Relaxed structures from a DFT study of interstitial H near the interface of amorphous Al2O3 on amorphous InGa3Zn2O8

They can include metastable forms and reference structures, such as a clean host or a free molecule. Learned potentials proposed many of the starting structures, and made any amorphous part.

A periodic cell (Al52Ga30HIn10O158Zn20, charge -1), relaxed in r2SCAN:
271
Lattice="11 0 0 0 11 0 0 0 25.3497" pbc="T T T"
Ga 8.37 3.851 0.207
O 7.905 9.362 0.191
O 0.325 9.911 0.291
In 2.468 3.924 0.402
Zn 3.632 0.954 0.572
Zn 7.609 0.323 0.698
H 3.612 9.563 0.783
O 5.838 7.121 0.878
Ga 9.604 9.075 0.946
Ga 5.589 5.19 0.966
O 3.715 5.437 1.117
O 8.884 5.436 1.12
Ga 3.201 7.189 1.052
O 5.762 3.145 1.186
In 10.892 6.135 1.2
O 1.408 7.618 1.155
O 3.376 10.178 1.502
O 8.991 2.783 1.584
O 2.934 2.347 1.672
Zn 10.93 2.84 1.731
O 0.32 0.947 1.766
Zn 1.415 10.239 1.972
O 6.268 0.315 2.112
O 8.98 10.55 2.095
O 0.803 4.458 2.279
O 9.847 7.757 2.321
Ga 6.037 2.048 2.608
O 3.904 7.893 2.665
O 5.983 5.417 2.813
Zn 8.305 6.384 2.792
Ga 5.62 7.234 3.14
O 7.264 7.974 3.194
Ga 10.175 0.358 3.26
Zn 8.727 3.607 3.29
Ga 3.861 9.753 3.394
Ga 2.817 2.005 3.458
In 7.286 10.004 3.45
O 0.329 9.831 3.597
O 2.661 0.197 3.697
O 4.634 2.424 3.871
O 7.271 2.418 3.912
O 1.047 6.732 3.859
Ga 10.76 8.037 3.922
Zn 4.789 4.499 3.955
Ga 1.278 4.812 4.046
O 9.975 1.95 4.237
O 8.737 5.204 4.28
O 5.407 9.855 4.347
Zn 2.871 7.121 4.449
O 1.735 2.903 4.568
O 3.107 5.159 4.65
O 8.745 10.718 4.834
O 5.054 7.219 5.011
O 3.007 8.959 5.014
Zn 1.605 10.309 5.096
Ga 8.288 1.537 5.231
Ga 5.462 2.383 5.601
O 5.894 4.195 5.632
O 10.074 7.982 5.603
O 0.524 4.715 5.777
Zn 10.689 2.936 5.864
Ga 4.747 8.893 5.945
O 6.663 1.096 6.113
In 7.829 4.981 6.194
Zn 4.849 5.889 6.355
O 8.744 2.874 6.507
In 2.435 3.89 6.537
Zn 10.771 6.33 6.593
In 9.083 9.513 6.632
O 3.978 2.384 6.714
O 0.611 10.315 6.69
O 7.012 9.089 7.041
O 4.591 10.483 6.977
O 0.93 2.506 7.427
O 9.212 5.74 7.479
O 1.358 7.067 7.466
Ga 6.395 10.794 7.487
O 6.35 6.001 7.582
Zn 1.527 0.665 7.688
O 3.689 5.112 7.708
O 4.269 8.047 7.707
Ga 0.869 8.768 7.778
O 8.638 0.172 8.043
Ga 4.402 1.904 8.438
In 8.002 2.256 8.488
O 10.113 8.919 8.482
Ga 3.88 9.781 8.608
O 6.097 1.217 8.716
Zn 2.937 6.745 8.658
In 6.219 7.797 8.733
O 3.113 0.702 8.877
Ga 5.437 4.827 8.898
O 2.085 9.409 8.958
O 7.118 4.039 9.141
Ga 0.347 2.741 9.208
Zn 8.786 5.165 9.252
O 9.629 3.236 9.527
O 5.559 9.729 9.529
O 0.209 0.847 9.645
O 4.475 3.295 9.635
Ga 9.548 10.885 9.715
O 1.621 3.958 9.791
O 4.882 6.32 9.901
O 7.824 7.262 9.95
Ga 9.54 7.905 9.923
O 10.168 6.249 10.324
Zn 1.858 10.988 10.313
O 8.204 0.994 10.544
Zn 6.294 0.263 10.562
O 2.297 6.92 10.697
Ga 3.076 3.338 10.806
O 9.783 9.467 11.002
In 0.832 5.424 11.15
O 2.996 9.85 11.348
O 2.422 1.758 11.514
In 9.114 2.591 11.629
Zn 7.759 6.299 11.716
Ga 4.314 6.423 11.675
Ga 2.203 8.348 11.934
O 5.306 1.065 12.045
O 10.992 3.518 11.965
O 3.497 4.684 12.024
O 8.231 4.482 12.167
O 6 6.932 12.359
Zn 3.638 0.249 12.5
O 10.266 1.107 12.843
Ga 1.046 1.588 12.788
Ga 9.818 9.091 12.842
O 3.474 7.5 13.02
O 8.464 7.819 12.975
O 0.623 8.337 13.006
O 0.642 5.643 13.282
Ga 6.171 1.893 13.395
O 1.938 0.103 13.509
Ga 6.693 8.244 13.495
O 8.014 2.139 13.641
O 5.979 3.702 13.684
Al 0.046 4.059 13.664
Zn 4.106 4.182 13.742
Al 7.825 4.093 13.839
O 6.56 10.041 13.762
O 1.268 2.864 14.083
Al 0.72 7.058 14.27
O 9.707 10.022 14.433
Ga 9.444 0.949 14.581
O 9.559 4.052 14.612
O 7.501 5.603 14.806
Al 3.744 7.512 14.826
O 4.209 5.717 15.034
O 5.516 1.373 15.109
O 5.776 7.622 15.086
O 3.368 9.318 15.099
Al 2.007 10.492 15.127
O 2.094 6.801 15.292
O 10.351 7.284 15.325
Al 6.483 10.857 15.29
O 3.301 3.44 15.497
Al 5.883 5.798 15.624
Al 8.792 6.497 15.716
Al 1.472 2.52 15.844
O 8.075 0.378 15.906
O 10.554 1.907 15.916
Al 2.574 5.139 15.892
Al 9.97 8.998 15.929
O 2.314 0.962 16.047
O 0.695 9.669 16.041
Al 4.81 2.711 16.149
O 8.295 8.215 16.098
O 0.883 4.288 16.161
Al 9.877 3.584 16.399
O 5.844 4.134 16.487
O 5.766 9.826 16.505
Al 6.613 8.227 16.719
Al 4.098 9.389 16.721
O 9.039 5.199 16.941
O 8.152 2.886 16.952
O 4.116 7.68 17.024
O 6.72 6.386 17.182
Al 7.368 4.433 17.36
Al 8.05 1.222 17.465
O 4.382 1.955 17.649
O 2.722 5.33 17.637
O 2.96 10.21 17.668
O 1.624 2.531 17.817
Al 1.2 9.629 17.767
Al 2.758 1.035 17.914
O 10.268 9.116 18.115
O 10.377 3.468 18.228
Al 1.252 4.359 18.213
Al 2.96 7.004 18.163
O 1.488 7.97 18.239
O 6.618 0.636 18.325
O 6.924 8.565 18.447
O 9.434 0.815 18.495
O 0.969 0.198 18.601
Al 0.005 1.808 18.552
O 0.197 5.752 18.575
Al 7.328 6.861 18.921
Al 9.548 5.073 18.951
Al 10.837 7.449 18.957
O 7.58 4.8 19.084
O 9.072 6.884 19.103
Al 5.215 1.58 19.195
Al 9.536 10.242 19.346
Al 6.466 10.089 19.359
O 3.488 0.951 19.669
O 4.835 9.362 19.698
O 3.538 6.845 19.808
O 1.953 4.263 20.025
O 6.026 2.945 20.108
O 6.048 6.479 20.101
O 8.034 10.057 20.231
O 0.544 1.879 20.271
Al 1.072 0.135 20.48
Al 6.224 4.73 20.508
O 5.806 0.494 20.618
O 2.214 9.737 20.612
O 9.86 4.71 20.674
O 0.284 7.499 20.681
Al 4.987 7.846 20.686
Al 3.879 10.5 20.678
Al 3.006 5.497 20.792
O 10.524 10.309 20.776
Al 1.399 3.047 21.199
O 4.445 4.638 21.396
Al 6.641 1.86 21.454
Al 0.133 5.822 21.529
Al 1.83 8.136 21.551
O 6.31 8.576 21.714
O 8.323 2.341 21.944
O 1.887 6.237 21.933
Al 7.693 9.554 21.899
O 7.252 4.894 22.023
O 3.678 8.169 21.957
Al 8.938 4.223 22.13
O 2.775 2.436 22.207
O 1.101 0.37 22.283
O 0.514 3.973 22.374
O 4.018 10.917 22.494
Al 4.195 3.403 22.649
Al 10.718 10.146 22.587
O 9.191 9.038 22.701
O 5.709 2.504 22.818
O 9.872 6.026 22.769
O 7.2 0.075 22.86
Al 2.575 0.824 23.025
O 0.916 8.807 23.062
Al 8.52 1.345 23.429
Al 6.634 5.752 23.457
Al 9.318 7.464 23.541
Al 5.487 10.762 23.529
O 5.061 6.381 23.584
Al 4.294 7.915 23.56
O 10.023 0.463 23.856
O 9.312 3.757 23.904
Al 0.073 3.958 24.039
O 7.655 7.087 24.022
O 5.459 9.132 24.251
O 4.064 3.455 24.411
O 2.149 0.606 24.69
Al 5.789 2.624 24.73
O 5.198 0.888 24.847
O 7.6 1.916 24.839
O 6.682 4.513 24.793
O 2.993 8.128 24.756
Al 1.096 8.405 24.829
O 0.95 5.173 24.946
O 10.31 7.725 24.982
O 0.513 2.599 25.081
Al 6.705 8.158 25.109
Al 0.407 0.768 25.181

A periodic cell (Al52Ga30HIn10O158Zn20, charge +1), relaxed in r2SCAN:
271
Lattice="11 0 0 0 11 0 0 0 25.3497" pbc="T T T"
Ga 8.379 3.923 0.239
O 7.891 9.373 0.219
O 0.29 9.9 0.28
In 2.526 3.919 0.392
Zn 7.616 0.344 0.717
Zn 3.553 0.738 0.689
O 5.64 7.218 0.747
Ga 9.605 9.085 0.939
Ga 5.555 5.263 0.99
Ga 3.41 7.34 1.011
O 3.696 5.481 1.113
O 8.933 5.483 1.152
O 1.516 7.723 1.181
O 5.779 3.216 1.258
In 10.981 6.186 1.254
O 8.998 2.821 1.599
O 3.349 10.077 1.649
O 2.985 2.336 1.672
Zn 10.95 2.865 1.693
O 0.369 0.98 1.755
Zn 1.469 9.744 1.889
O 8.995 10.56 2.126
O 6.289 0.349 2.156
O 0.785 4.47 2.323
O 9.873 7.791 2.332
Ga 6.045 2.081 2.642
O 5.998 5.527 2.818
Zn 8.309 6.4 2.795
O 3.925 7.817 2.777
O 7.266 8.003 3.107
Ga 10.296 0.379 3.167
Zn 8.727 3.646 3.29
Ga 5.623 7.306 3.348
Ga 3.856 9.842 3.41
Ga 2.828 2.028 3.457
In 7.296 10.02 3.472
O 0.392 9.831 3.58
O 7.295 2.442 3.94
O 4.651 2.523 3.879
Zn 4.787 4.567 3.926
O 0.965 6.721 3.863
O 2.832 0.321 4.028
Ga 10.728 8.075 3.961
Ga 1.272 4.814 4.078
O 10.014 1.877 4.266
O 8.728 5.223 4.306
Zn 2.803 7.136 4.356
O 5.417 9.765 4.369
O 1.756 2.945 4.581
O 3.113 5.207 4.673
O 8.688 10.686 4.912
O 2.959 8.929 5.025
Zn 1.613 10.358 5.121
Ga 8.318 1.521 5.219
O 5.144 7.231 5.165
Ga 5.487 2.44 5.586
O 5.909 4.25 5.627
O 10.043 8.002 5.632
O 0.527 4.703 5.822
Zn 10.713 2.908 5.868
Ga 4.622 8.872 5.974
O 6.659 1.132 6.111
In 7.819 4.984 6.219
Zn 4.809 5.862 6.412
O 8.765 2.863 6.499
In 2.44 3.867 6.543
Zn 10.758 6.332 6.597
O 4.04 2.433 6.742
In 9.126 9.571 6.689
O 0.562 10.305 6.677
O 4.539 10.465 6.988
O 7.087 9.162 7.186
O 0.959 2.458 7.441
O 1.359 7.064 7.447
Ga 6.319 10.811 7.411
O 9.202 5.739 7.488
O 6.323 6.015 7.642
O 3.647 5.097 7.744
Zn 1.507 0.584 7.777
O 4.221 8.061 7.784
Ga 0.866 8.751 7.757
O 8.845 0.249 8.073
Ga 4.445 1.93 8.46
In 8.044 2.222 8.479
O 10.127 8.857 8.468
O 6.131 1.186 8.701
Zn 2.901 6.718 8.696
Ga 3.862 9.8 8.672
In 6.191 7.827 8.769
O 3.153 0.749 8.91
Ga 5.459 4.838 8.942
O 2.026 9.556 8.887
O 7.136 4.005 9.081
Ga 0.376 2.746 9.214
Zn 8.786 5.136 9.257
O 9.653 3.225 9.522
O 5.509 9.724 9.601
O 0.256 0.88 9.704
O 4.513 3.308 9.666
O 1.633 3.967 9.799
Ga 9.6 10.929 9.775
Ga 9.521 7.913 9.919
O 4.867 6.31 9.953
O 7.796 7.323 9.972
Zn 1.912 0.062 10.379
O 10.083 6.236 10.365
Zn 6.304 0.248 10.569
O 8.216 0.998 10.556
O 2.125 6.955 10.603
Ga 3.091 3.358 10.819
O 9.819 9.481 10.986
In 0.781 5.422 11.155
O 3.01 9.822 11.315
O 2.453 1.775 11.531
In 9.14 2.587 11.652
Zn 7.866 6.314 11.73
Ga 4.452 6.373 11.755
Ga 2.212 8.309 11.889
O 5.318 1.043 12.045
O 0.004 3.527 11.973
O 3.525 4.692 12.037
O 8.24 4.467 12.144
O 6.098 6.901 12.4
Zn 3.681 0.183 12.525
O 10.297 1.093 12.827
Ga 1.077 1.578 12.806
Ga 9.871 9.112 12.841
O 3.509 7.48 12.963
O 8.523 7.841 12.958
O 0.652 8.34 12.995
O 0.633 5.651 13.276
Ga 6.183 1.886 13.391
O 1.969 0.084 13.497
Ga 6.758 8.246 13.521
O 8.03 2.127 13.615
O 5.991 3.699 13.648
Al 0.069 4.061 13.688
Zn 4.107 4.146 13.762
Al 7.833 4.096 13.825
O 6.585 10.043 13.75
O 1.295 2.859 14.08
Al 0.722 7.064 14.271
O 9.737 10.029 14.431
Ga 9.458 0.947 14.581
O 9.562 4.03 14.598
O 7.52 5.61 14.788
Al 3.761 7.506 14.796
O 4.225 5.713 15.011
O 5.527 1.373 15.1
O 5.785 7.623 15.071
O 3.38 9.307 15.076
Al 2.018 10.483 15.128
O 2.115 6.801 15.262
O 10.359 7.286 15.332
Al 6.495 10.855 15.284
O 3.316 3.436 15.5
Al 5.898 5.795 15.61
Al 8.797 6.501 15.727
Al 1.49 2.518 15.848
O 8.087 0.376 15.895
O 10.565 1.899 15.908
Al 2.583 5.142 15.885
Al 9.981 9.001 15.938
O 2.33 0.956 16.04
O 0.712 9.659 16.046
O 0.891 4.288 16.13
O 8.293 8.225 16.078
Al 4.822 2.703 16.159
Al 9.88 3.576 16.393
O 5.859 4.13 16.466
O 5.767 9.827 16.489
Al 6.609 8.227 16.709
Al 4.102 9.381 16.705
O 9.046 5.188 16.932
O 8.159 2.877 16.953
O 4.136 7.676 17.023
O 6.734 6.386 17.168
Al 7.374 4.425 17.355
Al 8.058 1.212 17.46
O 2.73 5.325 17.629
O 4.393 1.958 17.662
O 2.974 10.203 17.666
O 1.633 2.531 17.81
Al 1.214 9.624 17.779
Al 2.771 1.03 17.919
O 10.279 9.111 18.112
O 10.382 3.462 18.217
Al 1.27 4.351 18.221
Al 2.989 6.993 18.17
O 6.622 0.627 18.314
O 1.513 7.962 18.253
O 6.919 8.567 18.432
O 9.424 0.792 18.509
Al 0 1.8 18.543
O 0.975 0.205 18.598
O 0.214 5.742 18.574
Al 9.559 5.072 18.934
Al 7.344 6.869 18.905
Al 10.848 7.441 18.94
O 7.58 4.812 19.078
O 9.086 6.883 19.063
Al 5.228 1.568 19.206
Al 6.473 10.095 19.348
Al 9.506 10.206 19.355
O 3.525 0.922 19.674
O 4.862 9.363 19.735
O 3.605 6.796 19.802
O 1.966 4.249 20.036
O 6.061 2.958 20.097
O 6.118 6.516 20.155
O 0.528 1.889 20.267
O 8.011 9.963 20.254
Al 1.014 0.143 20.481
Al 6.259 4.747 20.508
O 5.898 0.504 20.628
O 2.141 9.736 20.576
O 9.857 4.729 20.664
O 0.251 7.502 20.676
Al 5.006 7.844 20.708
Al 3.801 10.438 20.669
Al 3.03 5.475 20.801
O 10.475 10.319 20.792
Al 1.371 3.054 21.211
Al 6.745 1.887 21.378
O 4.476 4.592 21.406
Al 0.126 5.829 21.512
Al 1.78 8.142 21.53
O 1.885 6.243 21.906
O 3.629 8.234 21.887
O 6.227 8.599 21.895
Al 7.657 9.557 21.949
O 8.365 2.388 21.968
O 7.254 4.857 22.056
O 2.735 2.448 22.247
Al 8.981 4.255 22.155
O 1.056 0.377 22.281
O 0.472 3.982 22.383
O 3.964 10.953 22.453
Al 4.217 3.33 22.625
Al 10.681 10.163 22.606
O 9.169 9.041 22.746
O 5.649 2.224 22.786
O 9.86 6.017 22.769
O 7.265 0.116 22.874
Al 2.518 0.823 23.033
O 0.884 8.812 23.042
Al 5.492 0.273 23.315
Al 8.549 1.408 23.471
Al 6.639 5.769 23.455
O 5.091 6.455 23.469
Al 4.289 7.96 23.454
Al 9.342 7.462 23.561
O 10.023 0.493 23.906
O 9.324 3.754 23.954
Al 0.094 3.975 24.068
O 7.669 7.093 24.059
O 5.387 9.29 24.318
O 4.152 3.497 24.382
O 2.144 0.557 24.695
O 2.994 8.085 24.651
O 6.676 4.569 24.833
Al 1.135 8.4 24.787
O 5.138 0.92 24.92
O 7.559 1.943 24.866
Al 5.761 2.649 24.862
O 0.975 5.184 24.987
O 10.351 7.697 25.001
O 0.582 2.611 25.081
Al 6.719 8.169 25.105
H 4.857 9.602 25.078
Al 0.434 0.761 25.232

A periodic cell (Al52Ga30HIn10O158Zn20, charge +1), relaxed in r2SCAN:
271
Lattice="11 0 0 0 11 0 0 0 25.3497" pbc="T T T"
Ga 8.367 3.834 0.231
O 7.885 9.361 0.23
O 0.304 9.915 0.311
In 2.48 3.93 0.397
Zn 3.621 0.975 0.567
Zn 7.555 0.305 0.698
H 3.609 9.582 0.813
Ga 5.591 5.197 0.975
O 5.884 7.136 0.967
Ga 9.588 9.077 0.961
O 3.714 5.446 1.146
Ga 3.166 7.188 1.067
O 5.757 3.144 1.208
O 8.876 5.412 1.19
In 10.87 6.139 1.215
O 1.383 7.631 1.193
O 3.363 10.197 1.528
O 8.986 2.773 1.627
O 2.922 2.361 1.69
Zn 10.929 2.856 1.722
O 0.317 0.958 1.778
Zn 1.402 10.236 1.963
O 8.955 10.544 2.135
O 6.26 0.316 2.161
O 0.764 4.47 2.331
O 9.828 7.761 2.351
Ga 6.037 2.055 2.625
O 3.888 7.904 2.672
O 5.979 5.41 2.836
Zn 8.296 6.393 2.834
Ga 5.616 7.241 3.102
Ga 10.175 0.378 3.235
Zn 8.693 3.644 3.289
O 7.26 7.96 3.314
Ga 3.846 9.767 3.4
Ga 2.812 2.017 3.47
In 7.273 9.994 3.48
O 0.317 9.847 3.6
O 2.659 0.215 3.727
O 4.628 2.443 3.888
O 1.023 6.735 3.916
Ga 10.751 8.056 3.938
O 7.255 2.432 3.951
Zn 4.771 4.516 3.96
Ga 1.256 4.816 4.08
O 9.98 1.914 4.279
O 8.733 5.2 4.329
Zn 2.864 7.116 4.434
O 5.38 9.856 4.375
O 1.731 2.889 4.605
O 3.091 5.142 4.67
O 8.7 10.709 4.887
O 4.99 7.224 5.01
O 2.954 8.967 5.008
Zn 1.576 10.339 5.093
Ga 8.294 1.537 5.239
Ga 5.486 2.411 5.593
O 10.074 8.014 5.624
O 5.897 4.222 5.651
O 0.529 4.699 5.821
Zn 10.7 2.919 5.885
Ga 4.652 8.883 5.942
O 6.664 1.121 6.143
In 7.817 4.977 6.234
Zn 4.831 5.906 6.362
O 8.758 2.864 6.521
In 2.445 3.869 6.541
Zn 10.764 6.339 6.588
O 4.018 2.407 6.732
In 9.111 9.555 6.669
O 0.581 10.329 6.679
O 4.542 10.476 6.972
O 7.064 9.146 7.126
O 1.378 7.073 7.425
O 0.953 2.48 7.453
O 9.214 5.742 7.487
Ga 6.322 10.799 7.457
O 6.327 6.044 7.591
O 3.679 5.113 7.713
O 4.24 8.062 7.738
Ga 0.869 8.758 7.745
Zn 1.503 0.611 7.775
O 8.794 0.222 8.075
O 10.128 8.858 8.45
Ga 4.431 1.931 8.457
In 8.03 2.228 8.491
Ga 3.858 9.799 8.638
O 6.118 1.203 8.716
Zn 2.91 6.728 8.682
In 6.2 7.826 8.751
O 3.146 0.738 8.901
Ga 5.434 4.85 8.892
O 2.036 9.526 8.896
O 7.121 4.032 9.027
Ga 0.367 2.759 9.226
Zn 8.786 5.149 9.256
O 9.64 3.232 9.528
O 5.535 9.746 9.54
O 4.497 3.32 9.647
O 0.249 0.879 9.687
O 1.63 3.978 9.799
Ga 9.589 10.932 9.769
O 4.87 6.324 9.925
Ga 9.529 7.918 9.91
O 7.805 7.319 9.952
Zn 1.91 0.054 10.371
O 10.095 6.246 10.359
Zn 6.298 0.262 10.571
O 8.214 1.01 10.552
O 2.15 6.954 10.604
Ga 3.089 3.365 10.818
O 9.816 9.486 10.977
In 0.788 5.433 11.161
O 3.023 9.827 11.31
O 2.446 1.777 11.516
In 9.143 2.593 11.662
Zn 7.859 6.325 11.728
Ga 4.446 6.386 11.735
Ga 2.219 8.317 11.888
O 5.318 1.052 12.044
O 0.003 3.539 11.975
O 3.535 4.699 12.028
O 8.233 4.476 12.137
O 6.092 6.924 12.38
Zn 3.683 0.189 12.524
O 10.3 1.095 12.821
Ga 1.081 1.581 12.805
Ga 9.87 9.12 12.839
O 8.517 7.852 12.946
O 3.512 7.485 12.961
O 0.652 8.345 12.984
O 0.643 5.66 13.277
Ga 6.187 1.891 13.394
O 1.974 0.086 13.491
Ga 6.756 8.255 13.523
O 8.035 2.133 13.611
O 5.995 3.703 13.648
Al 0.077 4.07 13.695
Al 7.835 4.109 13.824
Zn 4.114 4.164 13.761
O 6.585 10.053 13.753
O 1.307 2.866 14.071
Al 0.726 7.075 14.269
O 9.733 10.035 14.43
Ga 9.461 0.953 14.583
O 9.562 4.044 14.594
O 7.52 5.623 14.784
Al 3.767 7.514 14.797
O 4.23 5.723 15.012
O 5.531 1.379 15.099
O 5.789 7.633 15.074
O 3.393 9.316 15.071
Al 2.03 10.491 15.126
O 2.119 6.812 15.26
O 10.36 7.295 15.325
Al 6.501 10.862 15.29
O 3.32 3.449 15.498
Al 5.902 5.807 15.618
Al 8.8 6.507 15.728
Al 1.49 2.527 15.843
O 8.091 0.387 15.902
O 10.569 1.914 15.891
Al 2.584 5.152 15.886
Al 9.983 9.009 15.944
O 2.332 0.969 16.032
O 0.717 9.668 16.031
O 0.889 4.297 16.115
O 8.297 8.232 16.077
Al 4.826 2.715 16.155
Al 9.884 3.586 16.395
O 5.866 4.139 16.468
O 5.778 9.832 16.499
Al 6.622 8.235 16.722
Al 4.112 9.385 16.707
O 9.05 5.198 16.934
O 8.166 2.886 16.952
O 4.133 7.68 17.022
O 6.742 6.395 17.171
Al 7.381 4.432 17.362
Al 8.063 1.224 17.47
O 2.723 5.338 17.63
O 2.975 10.213 17.649
O 4.396 1.962 17.651
O 1.635 2.54 17.804
Al 1.216 9.633 17.761
Al 2.772 1.037 17.913
O 10.273 9.122 18.095
O 10.394 3.47 18.222
Al 1.268 4.361 18.232
Al 2.976 7.01 18.169
O 1.5 7.975 18.239
O 6.629 0.643 18.331
O 6.936 8.572 18.446
O 9.447 0.812 18.496
O 0.99 0.202 18.599
Al 0.017 1.809 18.558
O 0.21 5.75 18.585
Al 7.339 6.868 18.921
Al 9.559 5.075 18.955
Al 10.851 7.451 18.955
O 7.587 4.807 19.085
O 9.084 6.888 19.094
Al 5.224 1.59 19.201
Al 9.536 10.235 19.346
Al 6.476 10.097 19.358
O 3.502 0.954 19.668
O 4.854 9.366 19.724
O 3.547 6.845 19.816
O 1.969 4.26 20.035
O 6.023 2.961 20.124
O 6.063 6.491 20.11
O 8.035 10.047 20.244
O 0.558 1.879 20.274
Al 1.08 0.132 20.483
Al 6.235 4.744 20.519
O 5.816 0.507 20.631
O 2.232 9.742 20.632
O 9.859 4.718 20.684
O 0.288 7.508 20.683
Al 4.993 7.848 20.705
Al 3.895 10.514 20.687
Al 3.011 5.503 20.807
O 10.532 10.3 20.771
Al 1.401 3.049 21.21
O 4.454 4.662 21.436
Al 6.641 1.879 21.464
Al 0.13 5.834 21.528
Al 1.834 8.135 21.56
O 6.302 8.565 21.77
O 1.88 6.234 21.943
Al 7.688 9.55 21.912
O 8.322 2.348 21.973
O 7.254 4.901 22.045
O 3.68 8.144 21.982
Al 8.944 4.229 22.148
O 2.777 2.435 22.224
O 1.093 0.369 22.292
O 0.506 3.965 22.388
O 4.022 10.917 22.513
Al 10.717 10.142 22.583
Al 4.197 3.401 22.66
O 9.19 9.041 22.717
O 5.711 2.503 22.842
O 9.884 6.03 22.785
O 7.201 0.064 22.893
Al 2.57 0.818 23.029
O 0.909 8.805 23.078
Al 8.511 1.332 23.444
Al 6.638 5.754 23.48
Al 9.319 7.466 23.549
Al 5.487 10.757 23.547
Al 4.286 7.92 23.587
O 5.076 6.398 23.703
O 10.021 0.467 23.873
O 9.31 3.783 23.94
Al 0.071 3.974 24.051
O 7.664 7.082 24.056
O 5.44 9.137 24.299
O 4.067 3.451 24.43
O 2.142 0.606 24.7
Al 5.794 2.623 24.744
O 6.685 4.515 24.826
O 2.974 8.128 24.784
Al 1.08 8.408 24.841
O 5.214 0.881 24.883
O 7.607 1.918 24.868
O 0.951 5.177 24.983
O 10.296 7.723 25.009
O 0.515 2.611 25.101
Al 6.694 8.149 25.123
Al 0.396 0.775 25.172
